Relaxed surfaces of PtGaMg2 (P63/mmc)

Miller indices refer to the conventional cell with roughly a = 4.4 Å, c = 8.3 Å. A slab's termination, or an adsorbate's site, needn't be the most stable one. Unless it was free, the lattice is the bulk crystal's, which may come from another functional.

A (0001) slab (2 Ga, 4 Mg and 2 Pt atoms), relaxed in RPBE:
8
Lattice="4.4394 0 0 -2.2197 3.8447 0 0 0 21.6193" pbc="T T F"
Mg 2.22 1.282 7.297
Ga 0 0 8.613
Pt 0 2.563 8.683
Mg 2.22 1.282 10.123
Mg 0 2.563 11.497
Pt 2.22 1.282 12.936
Ga 0 0 13.006
Mg 0 2.563 14.322

A (0001) slab with OH added as an adsorbate (6 Ga, 1 H, 12 Mg, 1 O and 6 Pt atoms), relaxed in RPBE with the first 12 atoms held:
26
Lattice="0 7.6893 0 -6.6592 3.8447 0 0 0 21.6193" pbc="T T F"
Mg -2.22 1.282 6.047
Mg -4.439 5.126 6.047
Mg 0 5.126 6.047
Ga 0 0 7.363
Pt -4.439 2.563 7.433
Pt 0 2.563 7.433
Ga -2.22 3.845 7.363
Pt -2.22 6.408 7.433
Ga -4.439 7.689 7.363
Mg -2.22 1.282 8.873
Mg -4.439 5.126 8.873
Mg 0 5.126 8.873
Mg -4.314 2.491 10.387
Mg 0 2.709 10.387
Mg -2.345 6.335 10.387
Ga 0 0.001 11.007
Pt -2.187 1.263 11.669
Pt -4.472 5.108 11.669
Pt 0 5.166 11.671
Ga -2.22 3.845 12.088
Ga -4.439 7.689 12.088
Mg 0 1.85 13.274
Mg -5.055 2.92 13.274
Mg -1.604 6.765 13.274
O 0 7.685 14.469
H 0 7.684 15.443

A (0001) slab with OH added as an adsorbate (6 Ga, 1 H, 12 Mg, 1 O and 6 Pt atoms), relaxed in RPBE with the first 12 atoms held:
26
Lattice="0 7.6893 0 -6.6592 3.8447 0 0 0 21.6193" pbc="T T F"
Mg -2.22 1.282 6.047
Mg -4.439 5.126 6.047
Mg 0 5.126 6.047
Ga 0 0 7.363
Pt -4.439 2.563 7.433
Pt 0 2.563 7.433
Ga -2.22 3.845 7.363
Pt -2.22 6.408 7.433
Ga -4.439 7.689 7.363
Mg -2.22 1.282 8.873
Mg -4.439 5.126 8.873
Mg 0 5.126 8.873
Mg -2.315 6.354 10.254
Mg -4.329 2.51 10.418
Mg -6.652 6.532 10.417
Ga -0.012 7.685 11.191
Pt -4.423 5.137 11.633
Pt -0.01 5.177 11.702
Pt -2.184 8.939 11.701
Ga -2.205 3.796 12.036
Ga -4.476 7.729 12.035
Mg -2.09 6.485 13.061
Mg -5.034 2.999 13.383
Mg -6.582 5.688 13.38
O -5.911 4.286 14.701
H -6.342 4.038 15.533

A (0001) slab with OH added as an adsorbate (6 Ga, 1 H, 12 Mg, 1 O and 6 Pt atoms), relaxed in RPBE with the first 12 atoms held:
26
Lattice="0 7.6893 0 -6.6592 3.8447 0 0 0 21.6193" pbc="T T F"
Mg -2.22 1.282 6.047
Mg -4.439 5.126 6.047
Mg 0 5.126 6.047
Ga 0 0 7.363
Pt -4.439 2.563 7.433
Pt 0 2.563 7.433
Ga -2.22 3.845 7.363
Pt -2.22 6.408 7.433
Ga -4.439 7.689 7.363
Mg -2.22 1.282 8.873
Mg -4.439 5.126 8.873
Mg 0 5.126 8.873
Mg -4.434 2.57 10.28
Mg -2.22 6.404 10.28
Mg -0.007 2.57 10.394
Pt -4.421 5.12 11.666
Pt -0.002 5.152 11.682
Pt -2.24 8.966 11.681
Ga -0.003 0.026 11.796
Ga -2.197 3.836 11.842
Ga -4.46 7.685 11.797
Mg -2.233 6.425 13.12
Mg -4.457 10.261 13.12
Mg -6.607 6.379 13.445
O -6.298 6.193 15.269
H -0.133 2.659 16.036

A (0001) slab (6 Ga, 12 Mg and 6 Pt atoms), relaxed in RPBE with the first 12 atoms held:
24
Lattice="0 7.6893 0 -6.6592 3.8447 0 0 0 21.6193" pbc="T T F"
Mg -2.22 1.282 6.047
Mg -4.439 5.126 6.047
Mg 0 5.126 6.047
Ga 0 0 7.363
Pt -4.439 2.563 7.433
Pt 0 2.563 7.433
Ga -2.22 3.845 7.363
Pt -2.22 6.408 7.433
Ga -4.439 7.689 7.363
Mg -2.22 1.282 8.873
Mg -4.439 5.126 8.873
Mg 0 5.126 8.873
Mg -4.437 2.562 10.272
Mg -6.658 6.41 10.272
Mg -2.222 6.406 10.272
Pt -4.44 5.126 11.712
Pt 0 5.126 11.712
Pt -2.22 8.97 11.712
Ga 0 0 11.795
Ga -2.22 3.844 11.806
Ga -4.44 7.689 11.806
Mg -0.001 2.559 13.1
Mg -2.217 6.409 13.1
Mg -4.444 10.254 13.1

A (0001) slab with H2O added as an adsorbate (6 Ga, 2 H, 12 Mg, 1 O and 6 Pt atoms), relaxed in RPBE with the first 12 atoms held:
27
Lattice="0 7.6893 0 -6.6592 3.8447 0 0 0 21.6193" pbc="T T F"
Mg -2.22 1.282 6.047
Mg -4.439 5.126 6.047
Mg 0 5.126 6.047
Ga 0 0 7.363
Pt -4.439 2.563 7.433
Pt 0 2.563 7.433
Ga -2.22 3.845 7.363
Pt -2.22 6.408 7.433
Ga -4.439 7.689 7.363
Mg -2.22 1.282 8.873
Mg -4.439 5.126 8.873
Mg 0 5.126 8.873
Mg -4.441 2.578 10.267
Mg -0.01 2.558 10.301
Mg -2.209 6.405 10.266
Pt -2.222 1.285 11.729
Pt -4.437 5.131 11.711
Ga -4.432 7.698 11.748
Pt -6.657 8.98 11.705
Ga -0.001 0.014 11.813
Ga -2.214 3.843 11.804
Mg -2.242 6.395 13.09
Mg -4.449 10.244 13.092
Mg -6.568 6.494 13.167
H -1.537 1.618 14.562
O -0.75 2.006 15.039
H -0.283 1.222 15.388
